Relaxed structures: amorphous Ta35Te65 oxide

A learned potential made each cell by melting and quenching, and DFT then relaxed it at 0 K.

A cell of the glass, with its volume free (O70Ta12Te20), relaxed in r2SCAN+rVV10:
102
Lattice="11.5885 0 0 0 11.5885 0 0 0 11.5885" pbc="T T T"
O 2.155 10.199 0.01
O 10.573 2.876 0.492
O 3.394 6.605 0.461
Te 0.542 7.932 0.639
O 11.555 0.097 0.725
O 8.993 0.894 0.777
Te 1.908 0.419 0.909
O 6.11 1.875 0.989
Te 4.834 7.462 1.192
O 3.93 0.123 1.402
O 8.084 7.198 1.409
Te 9.175 2.529 1.791
O 5.873 5.892 1.88
O 1.676 2.258 1.973
O 11.106 7.202 2.017
O 0.8 4.74 2.226
O 9.464 4.92 2.224
Ta 5.154 1.038 2.41
Te 2.678 3.784 2.375
O 6.536 11.169 2.555
O 1.627 11.15 2.662
O 4.169 2.587 2.792
Ta 7.867 6.025 2.883
O 10.558 1.819 2.954
Ta 11.087 5.595 3.174
O 4.011 7.313 3.175
O 7.282 4.276 3.612
O 8.335 9.363 3.728
Te 7.894 11.164 3.874
O 4.123 0.004 4.081
O 6.234 1.777 4.12
Te 4.939 5.986 4.104
O 9.274 6.646 4.063
O 2.642 4.24 4.225
O 6.641 6.891 4.173
O 2.165 9.246 4.423
Te 2.27 11.245 4.434
O 10.824 4.16 4.547
O 0.609 6.547 4.499
O 1.241 1.934 4.766
Ta 10.883 1.929 4.849
O 8.853 2.176 4.937
O 10.717 8.63 4.854
Ta 7.401 3.294 5.262
O 6.659 11.037 5.322
O 10.86 0.17 5.435
Ta 0.902 8.205 5.4
Te 8.93 8.245 5.4
Ta 5.342 1.014 5.704
O 3.804 2.124 5.662
O 4.419 6.739 5.871
Te 2.305 3.275 6.018
O 6.002 4.555 5.997
O 8.631 4.478 6.232
O 9.228 9.989 6.5
O 6.54 2.079 6.627
Te 10.51 4.628 6.562
O 0.639 9.759 6.587
O 10.82 2.751 6.685
O 9.704 6.944 6.872
O 4.628 11.228 6.898
O 1.562 7.314 6.997
O 3.593 4.337 7.067
O 6.835 6.761 7.155
Te 5.063 5.574 7.28
Te 10.779 10.726 7.288
O 2.091 1.856 7.496
Te 5.556 9.673 7.478
Ta 8.301 6.609 8.267
O 4.018 9.09 8.333
O 9.742 4.945 8.502
O 8.152 8.492 8.603
O 10.692 9.175 8.662
Te 0.862 7.111 8.778
O 6.403 10.695 8.841
O 1.78 11.009 8.811
O 2.249 5.751 9.132
Ta 2.211 1.314 9.239
O 7.275 5.392 9.403
O 9.758 2.35 9.692
O 1.844 8.389 9.696
O 0.314 4.056 9.809
O 6.723 1.438 9.874
Ta 3.003 10.016 9.89
O 3.737 0.325 9.954
O 2.822 3.089 10.01
O 9.678 11.094 10.039
O 0.558 1.352 10.114
Ta 9.33 9.14 10.05
Te 10.01 4.083 10.319
O 8.968 7.071 10.335
Te 1.913 4.652 10.676
O 4.774 9.627 10.786
Te 6.229 10.857 10.765
Te 6.31 2.851 10.94
Ta 10.428 0.914 11.005
O 7.685 9.649 11
O 0.438 6.44 11.061
O 6.009 7.177 11.059
Te 7.544 6.148 11.329
O 10.661 8.805 11.425
O 7.998 3.378 11.556

A cell of the glass, with its volume free (O67Ta10Te21), relaxed in r2SCAN+rVV10:
98
Lattice="11.4283 0 0 0 11.4283 0 0 0 11.4283" pbc="T T T"
O 7.709 2.603 0.028
O 1.237 4.264 0.107
Te 2.113 5.972 0.293
O 11.027 2.186 0.435
Ta 1.889 10.33 0.768
O 5.92 4.426 0.884
O 0.138 6.599 0.914
O 3.01 8.525 0.953
O 9.613 8.61 1.052
O 9.865 4.578 1.205
O 5.804 9.204 1.243
Ta 9.788 6.576 1.299
Ta 6.153 2.418 1.369
Ta 2.421 3.049 1.411
O 7.688 6.054 1.462
O 2.897 4.879 1.828
O 4.34 2.535 1.922
Te 10.424 3.002 2.04
O 2.14 1.239 2.134
O 0.475 10.603 2.146
O 6.841 0.845 2.154
O 4.956 6.681 2.178
Te 4.395 8.58 2.304
O 3.142 10.421 2.374
O 0.729 3.485 2.514
Ta 6.163 5.304 2.674
O 7.085 3.454 2.854
O 9.953 6.846 3.159
O 9.288 11.23 3.299
Te 3.278 0.528 3.558
Te 7.372 10.961 3.632
O 4.874 4.414 3.84
Ta 11.113 10.901 3.821
Te 0.523 7.293 3.904
O 7.162 6.169 4.045
O 11.203 1.481 4.156
O 9.537 4.265 4.206
O 11.178 8.995 4.297
O 1.683 11.273 4.494
O 2.581 2.318 4.575
Te 8.372 2.768 4.687
O 2.247 7.918 4.68
O 6.866 0.828 4.833
O 4.001 10.2 4.847
Te 3.551 5.041 4.983
Te 8.382 7.206 5.081
O 8.159 10.001 5.331
O 11.353 6.386 5.432
O 4.585 6.526 5.46
Te 1.023 1.943 5.559
O 0.654 3.809 5.555
O 6.991 3.534 5.716
O 10.92 11.039 5.87
Te 2.678 9.466 5.969
Ta 10.396 4.661 6.103
O 8.795 5.811 6.246
O 6.857 7.827 6.166
O 9.499 2.966 6.348
O 4.082 4.025 6.468
O 5.143 1.742 6.974
O 4.096 8.69 6.975
O 9.316 8.454 7.112
Te 7.82 9.585 7.146
Te 5.044 11.312 7.09
O 3.167 11.251 7.155
Ta 5.916 3.51 7.33
Ta 5.271 7.074 7.263
O 6.19 5.411 7.538
Te 10.887 10.165 7.508
O 10.859 4.813 7.93
O 9.155 10.88 7.913
O 3.723 6.298 8.167
O 0.149 0.212 8.522
O 7.206 2.79 8.587
O 6.119 8.086 8.639
Te 3.167 4.638 8.89
O 4.773 3.636 8.967
O 5.351 11.24 8.968
O 0.6 2.826 9.365
O 9.526 2.024 9.579
O 1.113 5.871 9.677
Te 11.207 4.514 9.824
Te 7.756 1.52 9.902
Te 3.883 1.018 10.144
Ta 11.235 1.197 10.175
O 7.762 9.462 10.442
Te 6.002 8.92 10.506
O 3.61 5.241 10.612
O 9.002 6.491 10.823
Te 10.102 9.268 10.799
O 9.998 11.141 10.933
O 1.235 0.29 11.037
O 5.473 1.537 11.046
Te 7.287 5.58 11.035
O 6.083 7.035 10.992
O 2.901 2.426 11.128
O 3.588 10.933 11.236
O 0.622 9.197 11.278

A cell of the glass, with its volume free (O70Ta12Te20), relaxed in r2SCAN+rVV10:
102
Lattice="11.538 0 0 0 11.538 0 0 0 11.538" pbc="T T T"
Te 7.521 1.964 0.167
O 6.859 0.029 0.343
Te 5.711 7.31 0.608
O 6.741 8.836 0.715
O 10.577 9.66 0.695
O 1.235 4.218 0.847
Ta 8.495 9.972 0.774
O 4.532 10.616 0.82
O 9.34 0.307 1.151
O 4.081 8.082 1.213
O 9.121 5.104 1.321
O 1.46 8.829 1.354
Te 11.162 8.198 1.742
O 3.182 2.346 1.773
Te 3.01 4.31 1.835
O 8.976 8.252 1.806
Ta 3.047 9.716 1.926
O 0.201 1.55 2.029
O 2.296 11.423 1.96
Te 5.76 11.423 2.06
O 9.267 2.648 2.588
O 7.323 10.479 2.568
Te 10.115 0.973 2.774
O 6.636 6.824 2.826
O 11.262 4.767 2.906
O 4.905 4.382 3.03
Ta 1.878 1.476 3.233
O 4.614 10.24 3.242
Ta 9.309 4.497 3.325
O 2.137 3.536 3.432
O 11.092 9.067 3.436
Te 8.049 7.883 3.613
O 9.335 6.502 3.79
O 2.441 9.35 3.845
O 7.506 4.475 3.899
O 1.699 5.979 4.037
O 0.688 11.446 4.019
Ta 5.851 5.436 4.18
O 3.177 0.677 4.352
O 4.328 6.692 4.442
Ta 0.54 4.292 4.489
O 0.652 2.348 4.659
Ta 0.716 9.811 4.838
O 10.117 3.989 4.94
Ta 3.872 10.466 5.107
O 7.074 6.998 5.305
O 9.156 1.178 5.431
Te 2.745 6.654 5.445
O 5.182 9.174 5.504
O 0.179 8.084 5.868
O 8.033 9.41 5.89
O 5.64 4.802 6.012
O 2.948 4.872 6.102
O 0.317 5.387 6.174
O 2.3 9.977 6.16
O 4.742 0.034 6.393
Te 7.685 0.131 6.422
O 11.51 10.682 6.45
Te 10.649 6.754 6.64
Te 6.656 8.402 6.636
O 4.179 2.617 6.7
Te 10.485 1.278 6.867
O 7.09 1.688 7.407
Te 4.443 4.359 7.409
O 9.215 11.52 7.587
O 4.106 6.929 7.838
O 2.444 0.299 7.916
Ta 4.087 1.085 7.865
O 9.624 2.689 7.87
Ta 1.098 10.315 8.03
O 6.854 10.367 7.951
O 8.223 7.586 8.111
O 1.965 8.626 8.349
O 11.471 6.623 8.361
O 6.261 3.841 8.462
Ta 7.907 2.947 8.691
O 8.641 4.957 8.683
O 11.062 9.278 8.663
O 11.521 0.474 8.76
Te 7.185 6.212 8.841
O 4.438 9.57 8.787
O 3.751 2.502 9.224
O 5.189 0.444 9.342
Te 3.603 7.912 9.318
Te 6.073 10.322 9.669
O 7.799 1.382 9.916
Te 0.145 7.838 9.854
O 1.524 10.544 10.106
O 5.483 7.644 10.212
Te 1.234 4.326 10.493
O 1.447 6.2 10.478
O 8.44 9.942 10.541
O 10.853 4.229 10.571
Te 0.354 0.377 10.655
O 8.19 3.618 10.652
O 7.624 6.288 10.696
O 10.176 6.949 10.698
O 1.575 1.779 10.774
Te 3.84 2.011 11.098
Ta 9.297 5.243 11.053
O 3.553 3.887 11.344
O 5.745 2.58 11.488

A cell of the glass, with its volume free (O67Ta10Te21), relaxed in r2SCAN+rVV10:
98
Lattice="11.6544 0 0 0 11.6544 0 0 0 11.6544" pbc="T T T"
Te 9.992 9.738 0.036
O 7.488 1.973 0.123
O 7.841 6.133 0.231
Te 5.821 6.403 0.235
O 1.172 9.89 0.19
O 10.901 2.406 0.343
O 10.579 5.107 0.645
O 3.862 6.692 0.873
O 5.955 11.632 1.074
O 5.205 3.028 1.522
Ta 0.591 4.03 1.513
Te 9.522 2.561 1.561
O 9.477 7.753 1.63
Te 4.298 11.06 1.644
O 2.205 3.069 1.979
O 9.535 0.677 2.051
O 5.984 6.467 2.15
O 0.98 5.518 2.409
O 3.832 0.883 2.704
O 10.936 3.189 2.788
Te 4.126 6.68 2.8
O 4.924 9.796 2.893
Ta 3.834 2.858 3.015
O 9.807 9.988 3.133
O 4.128 4.834 3.248
O 7.237 10.89 3.241
Te 9.62 8.148 3.45
O 7.974 1.974 3.665
Te 8.865 0.039 3.791
O 7.756 8.16 3.761
O 5.345 2.526 4.223
Te 6.999 3.45 4.282
O 5.3 7.692 4.27
Ta 6.347 9.441 4.303
O 0.415 8.656 4.557
O 2.784 2.911 4.665
O 8.983 4.512 4.654
Te 1.226 6.631 4.973
O 11.096 6.105 5.187
Te 10.622 3.993 5.292
O 7.932 10.225 5.467
O 5.047 10.395 5.514
O 11.564 11.234 5.525
O 9.981 2.099 5.822
Te 6.686 6.552 5.946
O 1.856 5.051 6.032
O 7.019 3.404 6.177
O 2.333 10.204 6.159
O 6.438 8.406 6.261
Te 3.925 9.128 6.341
Te 0.502 9.483 6.277
Ta 2.399 3.244 6.443
O 0.898 2.145 6.495
O 5.094 5.861 6.627
O 1.461 7.592 6.608
O 7.04 0.758 6.659
Ta 11.078 0.904 6.84
O 3.696 1.917 6.976
O 10.254 4.43 7.223
Te 7.871 10.603 7.318
O 9.48 11.535 7.336
O 7.74 6.367 7.564
Te 7.489 2.235 7.733
O 9.243 8.876 7.664
O 3.486 4.36 8.017
Te 3.568 6.301 7.982
O 4.305 9.605 8.112
O 0.585 11.377 8.072
O 5.751 2.732 8.433
O 1.022 3.856 8.517
O 10.696 1.927 8.578
Te 4.369 1.353 8.667
Ta 8.503 7.642 8.795
Te 10.842 3.758 8.903
O 6.903 8.516 9.068
O 7.437 0.775 9.226
O 4.852 6.949 9.219
O 1.166 9.082 9.392
O 2.88 2.188 9.467
O 2.428 6.018 9.604
O 9.581 6.238 9.694
Ta 5.105 8.924 9.849
Te 0.934 10.952 9.892
Ta 2.509 4.112 9.963
O 10.711 10.71 10.165
O 5.645 10.668 10.26
O 5.175 1.571 10.725
O 8.959 8.482 10.698
O 3.42 9.001 10.696
O 4.098 4.071 10.943
Ta 6.963 0.27 11.017
Te 1.623 8.196 11.128
O 1.234 4.137 11.294
Te 5.841 3.22 11.44
O 11.235 7.856 11.372
O 8.42 10.871 11.444
O 5.927 8.236 11.541
Ta 9.678 6.546 11.616

A cell of the glass, with its volume free (O70Ta12Te20), relaxed in r2SCAN+rVV10:
102
Lattice="11.6064 0 0 0 11.6064 0 0 0 11.6064" pbc="T T T"
O 1.984 5.958 0.233
O 4.516 7.004 0.203
O 9.271 5.436 0.295
O 8.934 11.148 0.379
Ta 0.096 2.389 0.606
Te 0.662 7.323 0.721
Ta 4.806 11.254 1.245
O 11.512 0.71 1.319
O 11.163 9.391 1.293
O 1.642 3.143 1.514
O 7.515 9.244 1.485
O 4.149 9.542 1.607
O 10.531 3.401 1.734
O 6.399 0.165 2.049
O 11.402 6.155 1.975
Te 4.862 7.666 1.963
Ta 9.644 5.061 2.053
O 3.836 0.929 2.227
Te 2.827 4.349 2.293
O 7.997 4.172 2.441
O 5.508 5.556 2.613
O 3.256 7.086 2.615
O 5.774 2.862 2.846
Te 7.951 10.705 2.759
O 8.765 6.665 2.997
O 1.63 5.085 3.517
O 3.198 3.085 3.746
Te 6.565 4.447 3.672
O 11.05 7.892 3.783
Te 4.614 1.787 3.934
O 6.499 10.106 3.912
O 10.553 4.865 4.149
O 9.054 9.451 4.052
O 7.884 0.878 4.216
Ta 0.458 6.401 4.389
Te 0.374 10.249 4.445
Ta 9.174 7.666 4.5
O 1.867 7.613 4.708
O 4.591 8.38 4.772
Te 9.43 1.628 4.858
O 1.968 11.076 5.04
O 8.548 3.398 5.204
Te 3.649 6.796 5.167
O 10.805 11.477 5.265
O 5.246 3.077 5.426
O 8.257 5.929 5.613
O 7.447 8.199 5.591
Ta 5.812 9.724 5.641
O 10.516 6.783 5.786
Te 9.747 4.801 5.917
O 4.405 10.904 5.987
O 1.055 5.51 6.147
O 5.532 6.072 6.125
O 0.218 9.313 6.106
O 3.163 1.761 6.197
O 6.957 10.983 6.61
O 9.065 1.307 6.672
Te 3.849 3.438 6.808
Ta 2.764 11.548 6.822
O 3.131 7.063 6.96
Te 6.783 7.09 7.057
O 5.679 8.626 7.277
O 9.399 9.997 7.321
O 0.929 0.275 7.451
Ta 11.239 10.466 7.562
Te 1.236 6.675 7.677
O 2.565 9.725 7.681
Ta 8.251 11.444 7.854
O 5.147 2.937 8.127
O 2.511 3.041 8.367
Te 7.164 3.269 8.408
O 11.139 5.68 8.442
O 3.506 0.372 8.59
O 10.17 0.341 8.689
O 7.381 1.453 8.77
O 2.272 5.619 8.871
O 9.384 3.445 8.988
O 0.293 9.496 8.972
Te 10.843 2.172 9.101
O 7.608 10.441 9.347
O 8.327 5.845 9.496
O 5.256 6.082 9.545
Te 2.394 9.738 9.558
O 4.39 9.599 9.651
Te 5.218 11.295 9.679
Te 3.189 2.496 10.026
Ta 10.223 5.344 10.046
O 2.434 7.902 9.978
O 6.735 3.794 10.132
Ta 3.373 6.14 10.417
O 1.472 2.015 10.668
O 11.289 3.978 10.742
Te 6.809 5.897 10.709
O 7.094 7.854 10.678
O 9.633 9.135 10.701
O 10.43 1.639 10.831
O 3.512 4.265 10.805
O 11.212 6.848 10.85
O 4.065 0.279 11.157
Ta 7.849 9.532 11.164
O 6.133 10.667 11.34
Te 10.723 10.619 11.576

A cell of the glass, with its volume free (O67Ta10Te21), relaxed in r2SCAN+rVV10:
98
Lattice="11.3666 0 0 0 11.3666 0 0 0 11.3666" pbc="T T T"
Te 9.615 0.998 0.026
O 10.123 2.939 0.128
O 7.204 4.274 0.078
O 3.489 2.192 0.188
O 11.185 5.459 0.193
Te 10.894 8.053 0.223
O 1.34 7.468 0.56
O 5.683 6.598 0.738
O 1.413 3.294 1.004
O 3.3 5.213 1.154
Ta 7.482 5.804 1.216
Te 3.956 6.991 1.306
Ta 10.798 4.158 1.4
O 3.773 10.724 1.492
O 8.086 1.269 1.577
O 5.145 2.956 1.919
O 9.173 5.116 1.858
Ta 3.319 3.355 1.975
O 10.913 8.814 1.994
Te 7.055 9.339 1.972
O 7.703 7.566 2.236
O 10.419 2.329 2.775
O 6.618 5.024 2.844
O 8.609 10.151 2.883
O 2.889 1.675 2.958
O 0.5 4.562 3.057
Te 4.15 0.171 3.19
O 4.506 6.83 3.213
Ta 8.732 0.894 3.259
O 5.852 9.484 3.334
O 10.562 0.009 3.573
O 8.057 2.881 3.734
O 3.608 4.249 3.66
Te 6.188 3.478 3.807
Ta 10.445 9.367 3.762
O 1.935 6.526 3.939
O 9.626 7.583 4.061
O 7.211 0.499 4.225
O 2.976 10.552 4.234
O 0.846 9.188 4.301
Te 11.338 1.891 4.386
Te 0.395 5.484 4.712
Te 3.611 6.016 4.675
Te 8.068 6.884 4.915
O 9.598 1.557 5.199
O 10.771 3.613 5.193
O 9.09 5.306 5.199
O 5.039 0.637 5.47
O 6.88 4.313 5.466
Ta 8.706 3.401 5.727
O 1.82 4.673 5.702
O 3.402 8.007 5.704
Ta 2.193 9.359 5.692
O 9.957 9.585 5.669
Te 6.74 0.231 6.153
O 7.384 1.999 6.483
O 8.329 7.832 6.498
O 0.788 8.621 6.805
O 5.322 6.2 6.998
O 2.787 10.664 7.009
O 4.125 3.781 7.143
O 1.767 2.208 7.248
Ta 10.221 8.515 7.231
O 10.455 6.519 7.307
Te 3.797 0.905 7.395
O 9.295 3.734 7.479
Ta 2.173 3.943 7.598
Te 5.813 4.413 7.819
O 5.497 0.037 7.863
O 0.415 4.453 8.136
O 2.621 6.125 8.104
O 10.481 10.064 8.311
O 8.039 5.642 8.446
Te 4.248 7.009 8.49
Te 10.026 5.164 8.58
O 8.996 8.262 8.931
O 3.309 0.914 9.264
O 5.837 2.88 9.345
O 5.103 5.448 9.332
Te 7.436 7.288 9.285
O 2.702 3.752 9.484
Te 0.524 10.728 9.455
O 0.396 7.532 9.618
O 10.719 0.85 9.688
Te 7.13 10.709 9.728
O 6.541 9.019 10.227
O 3.441 9.645 10.153
O 8.168 1.748 10.285
Te 1.623 6.247 10.336
O 3.409 7.035 10.441
Te 1.839 2.389 10.591
O 5.706 0.139 10.755
Te 6.476 2.545 11.048
O 8.118 6.763 10.986
O 11.242 9.855 11.02
Ta 3.673 11.175 10.952
O 1.733 0.303 11.119
O 8.483 10.657 11.066
